Relaxed crystal structures

NiO2 (Pbcn), relaxed in r2SCAN:
{"group": "Pbcn", "cell": {"a": 4.208, "b": 5.169, "c": 4.694}, "sites": [["Ni", "4c", 0, 0.1435, 0.25], ["O", "8d", 0.2552, 0.3971, 0.4267]]}

NiO2 (C2/m), relaxed in r2SCAN:
{"group": "C2/m", "cell": {"a": 13.389, "b": 2.804, "c": 4.222, "beta": 91.08}, "sites": [["Ni", "2a", 0, 0, 0], ["Ni", "4i", 0.6593, 0, 0.5079], ["O", "4i", 0.5488, 0, 0.7648], ["O", "4i", 0.1142, 0, 0.2588], ["O", "4i", 0.2226, 0, 0.7222]]}

NiO2 (P2/m), relaxed in r2SCAN:
{"group": "P2/m", "cell": {"a": 9.091, "b": 2.798, "c": 4.246, "beta": 91.1}, "sites": [["Ni", "1a", 0, 0, 0], ["Ni", "1g", 0.5, 0, 0.5], ["Ni", "2n", 0.2338, 0.5, 0.5089], ["O", "2n", 0.071, 0.5, 0.764], ["O", "2m", 0.168, 0, 0.2595], ["O", "2m", 0.3266, 0, 0.7243], ["O", "2n", 0.4091, 0.5, 0.2835]]}

NiO2 (C2/m), relaxed in r2SCAN:
{"group": "C2/m", "cell": {"a": 22.978, "b": 2.794, "c": 4.268, "beta": 91.02}, "sites": [["Ni", "2a", 0, 0, 0], ["Ni", "4i", 0.5922, 0, 0.5078], ["Ni", "4i", 0.1975, 0, 0.501], ["O", "4i", 0.528, 0, 0.7639], ["O", "4i", 0.0664, 0, 0.2588], ["O", "4i", 0.1289, 0, 0.7226], ["O", "4i", 0.6618, 0, 0.2845], ["O", "4i", 0.7333, 0, 0.7187]]}
